Relaxed structures from a DFT study of Pd on Mo's site at the coherent twin boundary on (112) in Mo (Im-3m)

They can include metastable forms and reference structures, such as a clean host or a free molecule. Learned potentials proposed many of the starting structures, and made any amorphous part.

A guest at one site (Mo167Pd), relaxed in r2SCAN with the slip held:
168
Lattice="0 -8.9119 0 8.1861 4.4559 0 0 0 36.1514" pbc="T T T"
Mo 0.903 -6.684 1.235
Mo 3.635 -6.684 1.236
Mo 0.905 -2.228 1.236
Mo 3.632 -2.228 1.235
Mo 6.363 -2.228 1.237
Mo 6.362 2.228 1.239
Mo 2.727 -4.456 2.52
Mo 5.452 -4.454 2.52
Mo 2.727 0.001 2.52
Mo 5.452 -0.002 2.52
Mo 8.185 0.001 2.523
Mo 8.185 4.455 2.523
Mo 1.823 -6.684 3.816
Mo 1.821 -2.228 3.814
Mo 4.55 -2.228 3.811
Mo 7.272 -2.228 3.799
Mo 4.546 2.228 3.827
Mo 7.277 2.228 3.808
Mo 0.918 -4.458 5.089
Mo 3.648 -4.462 5.093
Mo 6.38 -4.454 5.093
Mo 0.918 0.002 5.089
Mo 3.648 0.006 5.093
Mo 6.38 -0.002 5.093
Mo 0.001 -6.684 6.351
Mo 2.709 -6.684 6.399
Mo 2.726 -2.228 6.365
Mo 5.451 -2.228 6.385
Mo 5.472 2.228 6.39
Mo 8.185 2.228 6.377
Mo 4.556 -4.464 7.623
Mo 1.841 -4.448 7.639
Mo 7.303 -4.433 7.649
Mo 1.841 -0.008 7.639
Mo 4.556 0.008 7.623
Mo 7.303 -0.023 7.649
Pd 0.822 -6.684 8.986
Mo 3.684 -6.684 8.986
Mo 0.918 -2.228 8.986
Mo 3.627 -2.228 8.986
Mo 6.24 -2.228 8.986
Mo 6.392 2.228 8.986
Mo 4.556 -4.464 10.349
Mo 1.841 -4.448 10.333
Mo 7.303 -4.433 10.323
Mo 1.841 -0.008 10.333
Mo 4.556 0.008 10.349
Mo 7.303 -0.023 10.323
Mo 0.001 -6.684 11.621
Mo 2.709 -6.684 11.573
Mo 2.726 -2.228 11.607
Mo 5.451 -2.228 11.587
Mo 5.472 2.228 11.582
Mo 8.185 2.228 11.595
Mo 0.918 -4.458 12.883
Mo 3.648 -4.462 12.879
Mo 6.38 -4.454 12.879
Mo 0.918 0.002 12.883
Mo 3.648 0.006 12.879
Mo 6.38 -0.002 12.879
Mo 4.546 2.228 14.144
Mo 1.823 -6.684 14.156
Mo 1.821 -2.228 14.158
Mo 4.55 -2.228 14.161
Mo 7.272 -2.228 14.173
Mo 7.277 2.228 14.164
Mo 8.185 0.001 15.449
Mo 8.185 4.455 15.449
Mo 2.727 -4.456 15.452
Mo 5.452 -4.454 15.451
Mo 2.727 0.001 15.452
Mo 5.452 -0.002 15.451
Mo 0.903 -6.684 16.737
Mo 3.635 -6.684 16.736
Mo 0.905 -2.228 16.736
Mo 3.632 -2.228 16.737
Mo 6.363 -2.228 16.735
Mo 6.362 2.228 16.733
Mo 1.815 -4.456 18.02
Mo 4.544 -4.456 18.022
Mo 7.272 -4.457 18.024
Mo 1.815 0 18.02
Mo 4.544 0 18.022
Mo 7.272 0.001 18.024
Mo 2.725 -6.684 19.306
Mo 2.724 -2.228 19.308
Mo 5.453 -2.228 19.306
Mo 8.183 -2.228 19.306
Mo 5.453 2.228 19.308
Mo 8.182 2.228 19.307
Mo 0.907 -4.456 20.594
Mo 3.636 -4.456 20.594
Mo 6.364 -4.456 20.594
Mo 0.907 0 20.594
Mo 3.636 0 20.594
Mo 6.364 0 20.594
Mo 1.812 -6.684 21.884
Mo 1.812 -2.228 21.885
Mo 4.541 -2.228 21.884
Mo 7.269 -2.228 21.885
Mo 4.54 2.228 21.884
Mo 7.269 2.228 21.885
Mo 2.719 -4.456 23.164
Mo 5.447 -4.456 23.164
Mo 8.176 -4.456 23.164
Mo 2.719 0 23.164
Mo 5.447 0 23.164
Mo 8.176 0 23.164
Mo 0.918 -6.684 24.451
Mo 3.646 -6.684 24.452
Mo 0.918 -2.228 24.451
Mo 3.646 -2.228 24.452
Mo 6.375 -2.228 24.451
Mo 6.375 2.228 24.451
Mo 1.819 -4.456 25.705
Mo 4.548 -4.456 25.704
Mo 7.277 -4.456 25.706
Mo 1.819 0 25.705
Mo 4.548 0 25.704
Mo 7.277 0 25.706
Mo 0.023 -6.684 27.062
Mo 2.754 -6.684 27.062
Mo 0.024 -2.228 27.062
Mo 2.754 -2.228 27.062
Mo 5.481 -2.228 27.062
Mo 5.482 2.228 27.062
Mo 1.819 -4.456 28.418
Mo 4.548 -4.456 28.419
Mo 7.277 -4.456 28.418
Mo 1.819 0 28.418
Mo 4.548 0 28.419
Mo 7.277 0 28.418
Mo 0.918 -6.684 29.672
Mo 3.646 -6.684 29.671
Mo 0.918 -2.228 29.673
Mo 3.646 -2.228 29.671
Mo 6.375 -2.228 29.672
Mo 6.375 2.228 29.672
Mo 2.719 -4.456 30.959
Mo 5.447 -4.456 30.959
Mo 8.176 -4.456 30.959
Mo 2.719 0 30.959
Mo 5.447 0 30.959
Mo 8.176 0 30.959
Mo 1.812 -6.684 32.239
Mo 1.812 -2.228 32.239
Mo 4.541 -2.228 32.239
Mo 7.269 -2.228 32.238
Mo 4.54 2.228 32.24
Mo 7.269 2.228 32.238
Mo 0.907 -4.456 33.529
Mo 3.636 -4.456 33.529
Mo 6.364 -4.456 33.529
Mo 0.907 0 33.529
Mo 3.636 0 33.529
Mo 6.364 0 33.529
Mo 2.725 -6.684 34.817
Mo 2.724 -2.228 34.816
Mo 5.453 -2.228 34.818
Mo 8.183 -2.228 34.817
Mo 5.453 2.228 34.816
Mo 8.182 2.228 34.817
Mo 1.815 -4.456 36.103
Mo 4.544 -4.456 36.101
Mo 7.272 -4.457 36.099
Mo 1.815 0 36.103
Mo 4.544 0 36.101
Mo 7.272 0.001 36.099

A guest at one site (Mo167Pd), relaxed in r2SCAN with the slip held:
168
Lattice="0 -8.9119 0 8.1861 4.4559 0 0 0 36.1514" pbc="T T T"
Mo 0.905 -6.683 1.237
Mo 3.634 -6.685 1.236
Mo 0.905 -2.229 1.237
Mo 3.634 -2.227 1.236
Mo 6.363 -2.23 1.235
Mo 6.363 2.23 1.235
Mo 2.727 -4.456 2.525
Mo 5.46 -4.456 2.522
Mo 8.182 -4.456 2.517
Mo 2.731 0 2.516
Mo 5.447 0 2.536
Mo 8.181 0 2.519
Mo 1.827 -6.682 3.813
Mo 1.827 -2.229 3.813
Mo 4.561 -2.221 3.814
Mo 7.285 -2.224 3.813
Mo 4.561 2.221 3.814
Mo 7.285 2.224 3.813
Mo 0.907 0 5.043
Mo 0.925 -4.456 5.091
Mo 3.669 -4.456 5.075
Mo 6.379 -4.456 5.103
Mo 3.629 0 5.127
Mo 6.408 0 5.107
Mo 0.03 -6.728 6.403
Mo 2.758 -6.652 6.366
Mo 2.758 -2.26 6.366
Mo 0.03 -2.184 6.403
Mo 5.473 -2.225 6.375
Mo 5.473 2.225 6.375
Mo 1.842 -4.456 7.61
Mo 4.561 -4.456 7.648
Pd 1.881 0 7.612
Mo 4.637 0 7.633
Mo 7.334 0 7.642
Mo 7.258 -4.456 7.657
Mo 3.623 -6.725 8.948
Mo 3.623 -2.187 8.948
Mo 0.868 -6.671 9.02
Mo 0.868 -2.24 9.02
Mo 6.356 -2.226 8.999
Mo 6.356 2.226 8.999
Mo 1.817 -4.456 10.32
Mo 4.528 -4.456 10.333
Mo 1.804 0 10.299
Mo 7.262 0 10.349
Mo 7.272 -4.456 10.363
Mo 4.554 0 10.35
Mo 2.715 -6.696 11.594
Mo 2.715 -2.216 11.594
Mo 5.437 -2.228 11.598
Mo 8.177 -2.226 11.588
Mo 5.437 2.228 11.598
Mo 8.177 2.226 11.588
Mo 0.916 -4.456 12.877
Mo 3.633 -4.456 12.873
Mo 6.363 -4.456 12.884
Mo 0.904 0 12.883
Mo 3.63 0 12.871
Mo 6.369 0 12.888
Mo 1.817 -6.684 14.159
Mo 1.817 -2.228 14.159
Mo 4.546 -2.228 14.163
Mo 7.274 -2.227 14.16
Mo 4.546 2.228 14.163
Mo 7.274 2.227 14.16
Mo 2.723 -4.456 15.448
Mo 5.45 -4.456 15.45
Mo 2.722 0 15.45
Mo 5.449 0 15.448
Mo 8.182 -4.456 15.451
Mo 8.183 0 15.452
Mo 0.906 -6.684 16.738
Mo 3.635 -6.684 16.737
Mo 0.906 -2.228 16.738
Mo 3.635 -2.228 16.737
Mo 6.365 -2.228 16.737
Mo 6.365 2.228 16.737
Mo 1.82 -4.456 18.023
Mo 4.548 -4.456 18.021
Mo 7.276 -4.456 18.021
Mo 1.82 0 18.021
Mo 4.548 0 18.022
Mo 7.275 0 18.021
Mo 0.003 -6.684 19.306
Mo 2.731 -6.684 19.306
Mo 0.003 -2.228 19.306
Mo 2.731 -2.228 19.306
Mo 5.459 -2.228 19.307
Mo 5.459 2.228 19.307
Mo 0.914 -4.456 20.593
Mo 3.644 -4.456 20.594
Mo 6.373 -4.456 20.594
Mo 0.915 0 20.594
Mo 3.644 0 20.593
Mo 6.373 0 20.594
Mo 1.821 -6.684 21.884
Mo 1.821 -2.228 21.884
Mo 4.55 -2.228 21.884
Mo 7.278 -2.228 21.884
Mo 4.55 2.228 21.884
Mo 7.278 2.228 21.884
Mo 0 -4.456 23.164
Mo 2.728 -4.456 23.163
Mo 5.456 -4.456 23.164
Mo 0 0 23.163
Mo 2.728 0 23.164
Mo 5.457 0 23.164
Mo 0.927 -6.684 24.451
Mo 3.655 -6.684 24.451
Mo 0.927 -2.228 24.451
Mo 3.655 -2.228 24.451
Mo 6.384 -2.228 24.451
Mo 6.384 2.228 24.451
Mo 1.83 -4.456 25.706
Mo 4.558 -4.456 25.705
Mo 7.286 -4.456 25.705
Mo 1.828 0 25.706
Mo 4.558 0 25.706
Mo 7.286 0 25.706
Mo 0.023 -6.684 27.06
Mo 2.751 -6.684 27.06
Mo 0.023 -2.228 27.06
Mo 2.751 -2.228 27.06
Mo 5.481 -2.228 27.061
Mo 5.481 2.228 27.061
Mo 1.807 -4.456 28.418
Mo 4.535 -4.456 28.419
Mo 7.265 -4.456 28.417
Mo 1.807 0 28.419
Mo 4.536 0 28.418
Mo 7.264 0 28.42
Mo 0.907 -6.684 29.671
Mo 3.636 -6.684 29.671
Mo 0.907 -2.228 29.671
Mo 3.636 -2.228 29.671
Mo 6.364 -2.228 29.671
Mo 6.364 2.228 29.671
Mo 2.708 -4.456 30.959
Mo 5.437 -4.456 30.958
Mo 8.165 -4.456 30.96
Mo 2.709 0 30.959
Mo 5.436 0 30.96
Mo 8.166 0 30.959
Mo 1.803 -6.684 32.238
Mo 1.803 -2.228 32.238
Mo 4.532 -2.229 32.239
Mo 7.26 -2.228 32.238
Mo 4.532 2.229 32.239
Mo 7.26 2.228 32.238
Mo 0.898 -4.456 33.53
Mo 3.627 -4.456 33.528
Mo 6.357 -4.456 33.531
Mo 0.9 0 33.528
Mo 3.627 0 33.53
Mo 6.356 0 33.529
Mo 2.718 -6.684 34.817
Mo 2.718 -2.227 34.817
Mo 5.447 -2.228 34.815
Mo 8.176 -2.227 34.814
Mo 5.447 2.228 34.815
Mo 8.176 2.227 34.814
Mo 1.811 -4.456 36.1
Mo 4.537 -4.456 36.102
Mo 7.268 -4.456 36.101
Mo 1.812 0 36.104
Mo 4.542 0 36.101
Mo 7.266 0 36.104

A guest at one site (Mo167Pd), relaxed in r2SCAN with the slip held:
168
Lattice="0 -8.9119 0 8.1861 4.4559 0 0 0 36.1514" pbc="T T T"
Mo 0.913 -6.684 1.231
Mo 3.63 -6.684 1.249
Mo 0.909 -2.228 1.238
Mo 3.641 -2.228 1.236
Mo 6.363 -2.228 1.228
Mo 6.366 2.228 1.233
Mo 0.001 -4.454 2.52
Mo 2.734 -4.462 2.52
Mo 5.456 -4.458 2.519
Mo 0.001 -0.002 2.52
Mo 2.734 0.006 2.52
Mo 5.456 0.002 2.519
Mo 1.798 -6.684 3.843
Mo 1.835 -2.228 3.8
Mo 4.548 -2.228 3.817
Mo 7.266 -2.228 3.764
Mo 4.576 2.228 3.824
Mo 7.274 2.228 3.809
Mo 3.652 -4.462 5.086
Mo 0.933 -4.412 5.066
Mo 6.401 -4.42 5.113
Mo 0.933 -0.044 5.066
Mo 3.652 0.006 5.086
Mo 6.401 -0.036 5.113
Pd 0.025 -6.684 6.383
Mo 2.772 -6.684 6.364
Mo 2.704 -2.228 6.387
Mo 5.406 -2.228 6.378
Mo 5.47 2.228 6.383
Mo 8.17 2.228 6.375
Mo 1.785 -4.491 7.599
Mo 4.546 -4.455 7.631
Mo 1.785 0.035 7.599
Mo 4.546 -0.001 7.631
Mo 7.254 -4.479 7.668
Mo 7.254 0.023 7.668
Mo 0.922 -6.684 9.029
Mo 3.637 -6.684 8.982
Mo 0.894 -2.228 8.979
Mo 3.605 -2.228 8.979
Mo 6.358 -2.228 8.964
Mo 6.338 2.228 9.004
Mo 1.824 -4.464 10.326
Mo 4.55 -4.453 10.342
Mo 7.278 -4.461 10.345
Mo 1.824 0.008 10.326
Mo 4.55 -0.003 10.342
Mo 7.278 0.005 10.345
Mo 2.728 -6.684 11.604
Mo 2.718 -2.228 11.594
Mo 5.454 -2.228 11.591
Mo 8.179 -2.228 11.585
Mo 5.449 2.228 11.605
Mo 8.185 2.228 11.589
Mo 0.92 -4.457 12.881
Mo 3.647 -4.452 12.878
Mo 6.377 -4.455 12.882
Mo 0.92 0.002 12.881
Mo 3.647 -0.004 12.878
Mo 6.377 0 12.882
Mo 1.822 -6.684 14.158
Mo 1.824 -2.228 14.16
Mo 4.553 -2.228 14.159
Mo 7.281 -2.228 14.16
Mo 4.553 2.228 14.166
Mo 7.283 2.228 14.161
Mo -0.001 -4.456 15.453
Mo 2.728 -4.455 15.451
Mo 5.455 -4.456 15.45
Mo -0.001 0 15.453
Mo 2.728 -0.001 15.451
Mo 5.455 0 15.45
Mo 0.909 -6.684 16.738
Mo 3.637 -6.684 16.737
Mo 0.908 -2.228 16.738
Mo 3.637 -2.228 16.737
Mo 6.366 -2.228 16.738
Mo 6.367 2.228 16.74
Mo 1.819 -4.456 18.022
Mo 4.548 -4.456 18.023
Mo 7.275 -4.455 18.022
Mo 1.819 0 18.022
Mo 4.548 0 18.023
Mo 7.275 0 18.022
Mo 0.001 -6.684 19.307
Mo 2.729 -6.684 19.308
Mo 0 -2.228 19.308
Mo 2.729 -2.228 19.307
Mo 5.457 -2.228 19.308
Mo 5.457 2.228 19.307
Mo 0.91 -4.456 20.594
Mo 3.639 -4.456 20.594
Mo 6.368 -4.456 20.594
Mo 0.91 0 20.594
Mo 3.639 0 20.594
Mo 6.368 0 20.594
Mo 1.814 -6.684 21.885
Mo 1.815 -2.228 21.885
Mo 4.543 -2.228 21.884
Mo 7.272 -2.228 21.885
Mo 4.543 2.228 21.885
Mo 7.272 2.228 21.885
Mo 2.72 -4.456 23.164
Mo 5.448 -4.456 23.164
Mo 8.177 -4.456 23.164
Mo 2.72 0 23.164
Mo 5.448 0 23.164
Mo 8.177 0 23.164
Mo 0.917 -6.684 24.451
Mo 3.645 -6.684 24.451
Mo 0.916 -2.228 24.451
Mo 3.645 -2.228 24.451
Mo 6.374 -2.228 24.451
Mo 6.374 2.228 24.452
Mo 1.816 -4.456 25.706
Mo 4.544 -4.456 25.705
Mo 7.274 -4.456 25.705
Mo 1.816 0 25.706
Mo 4.544 0 25.705
Mo 7.274 0 25.705
Mo 0.012 -6.684 27.061
Mo 2.741 -6.684 27.061
Mo 0.013 -2.228 27.062
Mo 2.741 -2.228 27.06
Mo 5.47 -2.228 27.062
Mo 5.47 2.228 27.062
Mo 1.815 -4.456 28.418
Mo 4.545 -4.455 28.418
Mo 7.272 -4.456 28.419
Mo 1.815 0 28.418
Mo 4.545 -0.001 28.418
Mo 7.272 0 28.419
Mo 0.917 -6.684 29.673
Mo 3.645 -6.684 29.673
Mo 0.917 -2.228 29.672
Mo 3.644 -2.228 29.672
Mo 6.374 -2.228 29.672
Mo 6.373 2.228 29.672
Mo 2.721 -4.456 30.96
Mo 5.448 -4.456 30.959
Mo 8.178 -4.456 30.959
Mo 2.721 0 30.96
Mo 5.448 0 30.959
Mo 8.178 0 30.959
Mo 1.815 -6.684 32.239
Mo 1.813 -2.228 32.238
Mo 4.544 -2.228 32.241
Mo 7.272 -2.228 32.238
Mo 4.543 2.228 32.239
Mo 7.271 2.228 32.239
Mo 0.911 -4.456 33.53
Mo 3.639 -4.456 33.529
Mo 6.369 -4.458 33.527
Mo 0.911 0 33.53
Mo 3.639 0 33.529
Mo 6.369 0.002 33.527
Mo 0 -6.684 34.818
Mo 2.732 -6.684 34.817
Mo 0.002 -2.228 34.816
Mo 2.728 -2.228 34.818
Mo 5.459 -2.228 34.816
Mo 5.457 2.228 34.819
Mo 1.823 -4.457 36.101
Mo 4.551 -4.455 36.099
Mo 7.279 -4.456 36.104
Mo 1.823 0.001 36.101
Mo 4.551 -0.001 36.099
Mo 7.279 0 36.104

A guest at one site (Mo167Pd), relaxed in r2SCAN with the slip held:
168
Lattice="0 -8.9119 0 8.1861 4.4559 0 0 0 36.1514" pbc="T T T"
Pd 0.91 -6.684 1.235
Mo 3.689 -6.684 1.233
Mo 0.91 -2.228 1.235
Mo 3.629 -2.228 1.238
Mo 6.317 -2.228 1.236
Mo 6.375 2.228 1.227
Mo 2.702 -4.494 2.498
Mo 5.458 -4.454 2.522
Mo 2.702 0.038 2.498
Mo 5.458 -0.002 2.522
Mo 8.168 0.044 2.541
Mo 8.168 4.412 2.541
Mo 1.83 -2.228 3.813
Mo 4.528 -2.228 3.796
Mo 7.309 -2.228 3.771
Mo 4.556 2.228 3.809
Mo 7.271 2.228 3.821
Mo 1.838 -6.684 3.858
Mo 0.917 -4.455 5.089
Mo 3.648 -4.452 5.088
Mo 6.372 -4.45 5.089
Mo 0.917 -0.001 5.089
Mo 3.648 -0.004 5.088
Mo 6.372 -0.006 5.089
Mo 2.723 -6.684 6.388
Mo 2.722 -2.228 6.376
Mo 5.462 -2.228 6.357
Mo 8.175 -2.228 6.379
Mo 5.448 2.228 6.372
Mo 8.179 2.228 6.372
Mo 1.821 -4.454 7.625
Mo 4.548 -4.455 7.629
Mo 7.277 -4.456 7.63
Mo 1.821 -0.002 7.625
Mo 4.548 -0.001 7.629
Mo 7.277 0.001 7.63
Mo 0.897 -6.684 8.987
Mo 3.627 -6.684 8.979
Mo 0.901 -2.228 8.988
Mo 3.63 -2.228 8.982
Mo 6.355 -2.228 8.983
Mo 6.359 2.228 8.984
Mo 1.825 -4.455 10.341
Mo 4.555 -4.456 10.343
Mo 7.282 -4.455 10.342
Mo 1.825 -0.001 10.341
Mo 4.555 0 10.343
Mo 7.282 -0.001 10.342
Mo 2.722 -6.684 11.595
Mo 2.724 -2.228 11.596
Mo 5.451 -2.228 11.595
Mo 8.18 -2.228 11.596
Mo 5.452 2.228 11.594
Mo 8.18 2.228 11.595
Mo 0.92 -4.455 12.882
Mo 3.648 -4.456 12.882
Mo 6.377 -4.456 12.883
Mo 0.92 -0.001 12.882
Mo 3.648 0 12.882
Mo 6.377 0 12.883
Mo 1.824 -6.684 14.162
Mo 1.824 -2.228 14.162
Mo 4.553 -2.228 14.162
Mo 7.282 -2.228 14.161
Mo 4.552 2.228 14.161
Mo 7.281 2.228 14.161
Mo 2.727 -4.456 15.452
Mo 5.456 -4.456 15.452
Mo 2.727 0 15.452
Mo 5.456 0 15.452
Mo 8.185 0 15.453
Mo 8.185 4.456 15.453
Mo 0.909 -6.684 16.739
Mo 3.637 -6.684 16.739
Mo 0.908 -2.228 16.739
Mo 3.637 -2.228 16.739
Mo 6.366 -2.228 16.739
Mo 6.366 2.228 16.739
Mo 1.819 -4.456 18.023
Mo 4.547 -4.456 18.023
Mo 7.276 -4.456 18.023
Mo 1.819 0 18.023
Mo 4.547 0 18.023
Mo 7.276 0 18.023
Mo 0 -6.684 19.308
Mo 2.729 -6.684 19.308
Mo 0.001 -2.228 19.308
Mo 2.729 -2.228 19.308
Mo 5.457 -2.228 19.308
Mo 5.458 2.228 19.308
Mo 0.91 -4.456 20.595
Mo 3.639 -4.456 20.595
Mo 6.368 -4.456 20.594
Mo 0.91 0 20.595
Mo 3.639 0 20.595
Mo 6.368 0 20.594
Mo 1.814 -6.684 21.885
Mo 1.814 -2.228 21.885
Mo 4.543 -2.228 21.885
Mo 7.271 -2.228 21.885
Mo 4.543 2.228 21.885
Mo 7.271 2.228 21.885
Mo 2.719 -4.456 23.165
Mo 5.447 -4.456 23.164
Mo 8.177 -4.456 23.164
Mo 2.719 0 23.165
Mo 5.447 0 23.164
Mo 8.177 0 23.164
Mo 0.915 -6.684 24.452
Mo 3.644 -6.684 24.451
Mo 0.915 -2.228 24.452
Mo 3.644 -2.228 24.451
Mo 6.373 -2.228 24.451
Mo 6.373 2.228 24.452
Mo 1.815 -4.456 25.706
Mo 4.544 -4.456 25.704
Mo 7.272 -4.456 25.705
Mo 1.815 0 25.706
Mo 4.544 0 25.704
Mo 7.272 0 25.705
Mo 0.01 -6.684 27.064
Mo 2.738 -6.684 27.061
Mo 0.01 -2.228 27.063
Mo 2.739 -2.228 27.062
Mo 5.468 -2.228 27.062
Mo 5.467 2.228 27.062
Mo 1.814 -4.456 28.42
Mo 4.542 -4.456 28.417
Mo 7.271 -4.457 28.415
Mo 1.814 0 28.42
Mo 4.542 0.001 28.417
Mo 7.271 0.001 28.415
Mo 0.915 -6.684 29.673
Mo 3.647 -6.684 29.674
Mo 0.916 -2.228 29.673
Mo 3.643 -2.228 29.673
Mo 6.373 -2.228 29.674
Mo 6.371 2.228 29.677
Mo 2.722 -4.457 30.96
Mo 5.45 -4.455 30.959
Mo 8.178 -4.457 30.962
Mo 2.722 0.001 30.96
Mo 5.45 -0.001 30.959
Mo 8.178 0.001 30.962
Mo 1.817 -6.684 32.235
Mo 1.815 -2.228 32.242
Mo 4.546 -2.228 32.243
Mo 7.269 -2.228 32.23
Mo 7.272 2.228 32.237
Mo 4.534 2.228 32.255
Mo 0.912 -4.454 33.529
Mo 3.645 -4.462 33.529
Mo 6.368 -4.46 33.529
Mo 0.912 -0.002 33.529
Mo 3.645 0.006 33.529
Mo 6.368 0.004 33.529
Mo 2.74 -2.228 34.805
Mo 5.455 -2.228 34.819
Mo 8.174 -2.228 34.768
Mo 5.483 2.228 34.829
Mo 8.181 2.228 34.814
Mo 2.701 -6.684 34.858
Mo 4.549 -4.458 36.098
Mo 1.837 -4.415 36.078
Mo 7.305 -4.417 36.122
Mo 1.837 -0.041 36.078
Mo 4.549 0.002 36.098
Mo 7.305 -0.039 36.122

A guest at one site (Mo167Pd), relaxed in r2SCAN with the slip held:
168
Lattice="0 -8.9119 0 8.1861 4.4559 0 0 0 36.1514" pbc="T T T"
Mo 3.609 -6.722 1.211
Mo 3.609 -2.189 1.211
Mo 6.366 -2.23 1.234
Mo 6.366 2.23 1.234
Mo 0.89 -6.642 1.254
Mo 0.89 -2.27 1.254
Mo 2.732 -4.456 2.521
Mo 5.432 -4.456 2.505
Mo 0.025 0 2.48
Mo 5.459 0 2.515
Mo 8.174 0 2.532
Mo 2.736 0 2.569
Mo 1.822 -6.683 3.81
Mo 1.822 -2.229 3.81
Mo 4.552 -2.231 3.809
Mo 7.275 -2.232 3.81
Mo 4.552 2.231 3.809
Mo 7.275 2.232 3.81
Mo 0.919 -4.456 5.084
Mo 3.647 -4.456 5.09
Mo 6.384 -4.456 5.073
Mo 0.912 0 5.09
Mo 3.653 0 5.097
Mo 6.371 0 5.086
Mo 2.72 -6.684 6.372
Mo 2.72 -2.228 6.372
Mo 5.449 -2.228 6.377
Mo 8.177 -2.229 6.375
Mo 5.449 2.228 6.377
Mo 8.177 2.229 6.375
Mo 1.824 -4.456 7.63
Mo 4.553 -4.456 7.624
Mo 7.278 -4.456 7.627
Mo 1.823 0 7.625
Mo 4.55 0 7.632
Mo 7.283 0 7.628
Mo 0.9 -6.685 8.985
Mo 3.629 -6.682 8.988
Mo 0.9 -2.227 8.985
Mo 3.629 -2.23 8.988
Mo 6.358 -2.227 8.986
Mo 6.358 2.227 8.986
Mo 1.826 -4.456 10.344
Mo 4.554 -4.456 10.341
Mo 7.283 -4.456 10.342
Mo 1.826 0 10.341
Mo 4.555 0 10.344
Mo 7.284 0 10.342
Mo 2.724 -6.684 11.595
Mo 2.724 -2.228 11.595
Mo 5.453 -2.229 11.597
Mo 8.181 -2.228 11.595
Mo 5.453 2.229 11.597
Mo 8.181 2.228 11.595
Mo 0.921 -4.456 12.884
Mo 3.649 -4.456 12.883
Mo 6.378 -4.456 12.883
Mo 0.921 0 12.883
Mo 3.649 0 12.883
Mo 6.378 0 12.884
Mo 1.825 -6.684 14.162
Mo 1.825 -2.228 14.162
Mo 4.553 -2.228 14.162
Mo 7.282 -2.228 14.162
Mo 4.553 2.228 14.162
Mo 7.282 2.228 14.162
Mo -0.001 -4.456 15.453
Mo 2.728 -4.456 15.453
Mo 5.457 -4.456 15.453
Mo 0 0 15.453
Mo 2.728 0 15.453
Mo 5.457 0 15.453
Mo 0.909 -6.684 16.74
Mo 3.638 -6.684 16.739
Mo 0.909 -2.228 16.74
Mo 3.638 -2.228 16.739
Mo 6.367 -2.228 16.739
Mo 6.367 2.228 16.739
Mo 1.819 -4.456 18.024
Mo 4.548 -4.456 18.024
Mo 7.276 -4.456 18.024
Mo 1.819 0 18.024
Mo 4.548 0 18.024
Mo 7.277 0 18.024
Mo 0 -6.684 19.308
Mo 2.729 -6.684 19.308
Mo 0 -2.228 19.308
Mo 2.729 -2.228 19.308
Mo 5.458 -2.228 19.308
Mo 5.458 2.228 19.308
Mo 0.91 -4.456 20.594
Mo 3.639 -4.456 20.595
Mo 6.367 -4.456 20.595
Mo 0.91 0 20.595
Mo 3.639 0 20.595
Mo 6.368 0 20.594
Mo 1.814 -6.684 21.886
Mo 1.814 -2.228 21.886
Mo 4.542 -2.228 21.885
Mo 7.271 -2.228 21.885
Mo 4.542 2.228 21.885
Mo 7.271 2.228 21.885
Mo 2.717 -4.456 23.164
Mo 5.446 -4.456 23.164
Mo 8.176 -4.456 23.164
Mo 2.717 0 23.165
Mo 5.447 0 23.165
Mo 8.175 0 23.164
Mo 0.914 -6.684 24.453
Mo 3.643 -6.684 24.452
Mo 0.914 -2.228 24.453
Mo 3.643 -2.228 24.452
Mo 6.371 -2.227 24.451
Mo 6.371 2.227 24.451
Mo 1.812 -4.456 25.703
Mo 4.541 -4.456 25.705
Mo 7.269 -4.456 25.704
Mo 1.812 0 25.706
Mo 4.541 0 25.705
Mo 7.27 0 25.707
Mo 0.009 -6.682 27.059
Mo 2.739 -6.685 27.063
Mo 0.009 -2.23 27.059
Mo 2.739 -2.227 27.063
Mo 5.467 -2.229 27.062
Mo 5.467 2.229 27.062
Mo 1.814 -4.456 28.417
Mo 4.541 -4.456 28.419
Mo 7.274 -4.456 28.416
Mo 1.816 0 28.422
Mo 4.547 0 28.421
Mo 7.271 0 28.423
Mo 0.919 -6.684 29.676
Mo 3.648 -6.685 29.672
Mo 0.919 -2.228 29.676
Mo 3.648 -2.227 29.672
Mo 6.376 -2.228 29.671
Mo 6.376 2.228 29.671
Mo 2.72 -4.456 30.963
Mo 5.453 -4.456 30.961
Mo 8.171 -4.456 30.951
Mo 2.726 0 30.958
Mo 5.44 0 30.975
Mo 8.177 0 30.957
Mo 1.816 -6.683 32.237
Mo 1.816 -2.229 32.237
Mo 4.549 -2.224 32.237
Mo 7.272 -2.225 32.239
Mo 4.549 2.224 32.237
Mo 7.272 2.225 32.239
Mo 0.906 -4.456 33.527
Mo 3.65 -4.456 33.516
Mo 6.365 -4.456 33.533
Mo 0.902 0 33.479
Mo 6.392 0 33.542
Mo 3.613 0 33.568
Mo 0.029 -6.722 34.837
Mo 2.748 -6.642 34.793
Mo 2.748 -2.27 34.793
Mo 0.029 -2.189 34.837
Mo 5.458 -2.226 34.813
Mo 5.458 2.226 34.813
Mo 1.819 -4.456 36.1
Mo 4.539 -4.456 36.105
Mo 7.227 -4.456 36.1
Pd 1.819 0 36.1
Mo 4.597 0 36.099
Mo 7.286 0 36.094
